Relaxed structures: P63/mmc TaS2(0001) on Pnma LaYO3(100)

10 cells of TaS2(0001) on 2 of LaYO3(100), with [1-100] along [001]; the film is strained by +2.2% and +2.0% in the plane and −1.6% along its normal. The learned potential PET-MAD placed the film on the substrate, for up to three pairs of terminations. DFT then relaxed up to 6 Å on each side of the interface, with the rest of the substrate held and the rest of the film rigid, and the same atoms of each slab alone.

The interface (24 La, 72 O, 40 S, 20 Ta and 24 Y atoms), relaxed in r2SCAN+rVV10:
180
Lattice="5.8676 0 0 0 16.9742 0 0 0 40.96" pbc="T T F"
O 5.118 0.135 6.61
O 5.119 4.106 6.612
O 5.118 8.622 6.61
O 5.119 12.593 6.612
O 2.282 2.12 7.077
O 2.282 10.607 7.077
La 5.817 6.365 7.261
La 5.817 14.852 7.261
Y 3.102 0.098 7.47
Y 3.101 4.144 7.472
Y 3.102 8.585 7.47
Y 3.101 12.631 7.472
La 0.062 2.122 7.564
La 0.062 10.609 7.564
O 3.574 6.364 7.681
O 3.574 14.851 7.681
O 1.266 4.877 8.634
O 1.265 7.856 8.63
O 1.266 13.364 8.634
O 1.265 16.343 8.63
O 4.008 0.545 9.343
O 4.009 3.692 9.342
O 4.008 9.032 9.343
O 4.009 12.179 9.342
O 0.772 2.121 10.021
O 0.772 10.609 10.021
La 2.799 6.365 10.106
La 2.799 14.852 10.106
Y 0.029 0.01 10.425
Y 0.031 4.232 10.426
Y 0.029 8.497 10.425
Y 0.031 12.719 10.426
O 5.147 6.366 10.726
O 5.147 14.853 10.726
La 3.021 2.121 10.786
La 3.021 10.608 10.786
O 1.808 4.83 11.629
O 1.808 7.901 11.629
O 1.808 13.317 11.629
O 1.808 16.388 11.629
O 4.741 0.587 12.31
O 4.741 3.657 12.31
O 4.741 9.074 12.31
O 4.741 12.144 12.31
O 2.17 2.122 13.124
O 2.17 10.609 13.124
La 0.093 6.365 13.186
La 0.093 14.852 13.186
Y 2.934 0 13.488
Y 2.934 4.244 13.488
Y 2.934 8.487 13.488
Y 2.934 12.731 13.488
La 5.774 2.122 13.79
La 5.774 10.609 13.79
O 3.697 6.365 13.852
O 3.697 14.852 13.852
O 1.126 4.83 14.666
O 1.126 7.901 14.666
O 1.126 13.317 14.666
O 1.126 16.388 14.666
O 4.06 0.587 15.347
O 4.06 3.657 15.347
O 4.06 9.074 15.347
O 4.06 12.144 15.347
O 0.764 2.122 16.162
La 2.841 6.365 16.223
O 0.764 10.609 16.162
La 2.841 14.852 16.223
Y 0 0 16.526
Y 0 4.244 16.526
Y 0 8.487 16.526
Y 0 12.731 16.526
La 3.027 2.122 16.828
La 3.027 10.609 16.828
O 5.104 6.365 16.889
O 5.104 14.852 16.889
O 1.808 4.83 17.704
O 1.808 7.901 17.704
O 1.808 13.317 17.704
O 1.808 16.388 17.704
O 4.741 0.587 18.385
O 4.741 3.657 18.385
O 4.741 9.074 18.385
O 4.741 12.144 18.385
O 2.261 2.109 19.239
O 2.261 10.622 19.239
La 0.062 6.365 19.297
La 0.095 14.853 19.306
Y 2.955 0.024 19.538
Y 2.955 12.707 19.538
Y 2.946 4.254 19.604
Y 2.947 8.477 19.605
La 5.828 2.21 19.819
La 5.828 10.521 19.819
O 3.659 14.852 19.844
O 3.583 6.365 20.053
O 0.907 4.515 20.436
O 0.907 8.216 20.436
O 1.185 13.316 20.809
O 1.186 16.389 20.81
O 4.27 3.446 21.313
O 4.271 9.286 21.313
O 3.959 0.325 21.602
O 3.958 12.407 21.603
La 2.997 14.852 22.149
O 0.722 2.019 22.253
O 0.723 10.712 22.253
O 5.525 6.366 22.41
O 5.217 14.853 22.442
Y 0.192 4.272 22.49
Y 0.192 8.46 22.49
La 3.214 6.365 22.557
Y 0.015 12.793 22.568
Y 0.015 16.912 22.568
La 2.959 2.207 22.78
La 2.959 10.524 22.781
O 2.263 4.39 22.932
O 2.264 8.341 22.931
O 1.906 13.137 23.929
O 1.907 16.568 23.929
S 4.762 1.262 25.289
S 4.769 4.651 25.296
S 4.769 8.08 25.296
S 4.762 11.469 25.289
S 4.73 14.853 25.336
S 1.795 2.958 25.45
S 1.834 6.366 25.406
S 1.795 9.773 25.45
S 1.833 13.149 25.542
S 1.833 16.556 25.542
Ta 5.681 2.965 26.921
Ta 2.862 4.666 26.926
Ta 5.703 6.365 26.882
Ta 2.862 8.065 26.926
Ta 5.681 9.766 26.921
Ta 5.618 13.167 26.918
Ta 5.618 16.538 26.918
Ta 2.887 1.337 26.952
Ta 2.887 11.394 26.952
Ta 2.924 14.853 26.962
S 1.792 13.133 28.341
S 1.792 16.572 28.341
S 1.802 2.997 28.439
S 4.793 4.681 28.423
S 1.812 6.366 28.403
S 4.793 8.05 28.423
S 1.801 9.734 28.439
S 4.787 1.279 28.462
S 4.787 11.452 28.463
S 4.789 14.853 28.506
S 0.865 1.273 31.374
S 3.799 2.971 31.374
S 0.865 4.668 31.374
S 3.799 6.365 31.374
S 0.865 8.063 31.374
S 3.799 9.76 31.374
S 0.865 11.458 31.374
S 3.799 13.155 31.374
S 0.865 14.853 31.374
S 3.799 16.55 31.374
Ta 2.822 1.274 32.896
Ta 5.756 2.971 32.896
Ta 2.822 4.668 32.896
Ta 5.756 6.366 32.896
Ta 2.822 8.063 32.896
Ta 5.756 9.761 32.896
Ta 2.822 11.458 32.896
Ta 5.756 13.155 32.896
Ta 2.822 14.853 32.896
Ta 5.756 16.55 32.896
S 0.865 1.271 34.434
S 3.799 2.969 34.434
S 0.865 4.666 34.434
S 3.799 6.364 34.434
S 0.865 8.061 34.434
S 3.799 9.758 34.434
S 0.865 11.456 34.434
S 3.799 13.153 34.434
S 0.865 14.851 34.434
S 3.799 16.548 34.434

The strained slab of P63/mmc TaS2(0001) alone (40 S and 20 Ta atoms), relaxed in r2SCAN+rVV10:
60
Lattice="5.8676 0 0 0 16.9742 0 0 0 22.4" pbc="T T F"
S 4.77 1.275 6.645
S 1.835 2.973 6.645
S 4.769 4.671 6.645
S 1.835 6.368 6.645
S 4.769 8.066 6.645
S 1.835 9.764 6.645
S 4.769 11.461 6.645
S 1.835 13.158 6.645
S 4.768 14.856 6.645
S 1.836 16.553 6.645
Ta 2.814 1.277 8.183
Ta 5.746 2.974 8.183
Ta 2.813 4.67 8.183
Ta 5.746 6.368 8.183
Ta 2.812 8.066 8.183
Ta 5.747 9.763 8.183
Ta 2.813 11.461 8.183
Ta 5.747 13.159 8.184
Ta 2.812 14.855 8.183
Ta 5.747 16.552 8.183
S 4.768 1.275 9.712
S 1.833 2.973 9.712
S 4.767 4.671 9.712
S 1.833 6.368 9.711
S 4.767 8.066 9.711
S 1.834 9.764 9.712
S 4.767 11.461 9.712
S 1.833 13.158 9.712
S 4.767 14.856 9.712
S 1.834 16.553 9.712
S 0.84 1.291 12.69
S 3.773 2.989 12.69
S 0.84 4.686 12.69
S 3.773 6.383 12.69
S 0.84 8.081 12.69
S 3.773 9.778 12.69
S 0.84 11.476 12.69
S 3.773 13.173 12.69
S 0.84 14.871 12.69
S 3.773 16.568 12.69
Ta 2.797 1.292 14.212
Ta 5.731 2.989 14.212
Ta 2.797 4.686 14.212
Ta 5.731 6.384 14.212
Ta 2.797 8.081 14.212
Ta 5.731 9.779 14.212
Ta 2.797 11.476 14.212
Ta 5.731 13.174 14.212
Ta 2.797 14.871 14.212
Ta 5.731 16.568 14.212
S 0.84 1.289 15.75
S 3.773 2.987 15.75
S 0.84 4.684 15.75
S 3.773 6.382 15.75
S 0.84 8.079 15.75
S 3.773 9.776 15.75
S 0.84 11.474 15.75
S 3.773 13.171 15.75
S 0.84 14.869 15.75
S 3.773 16.566 15.75
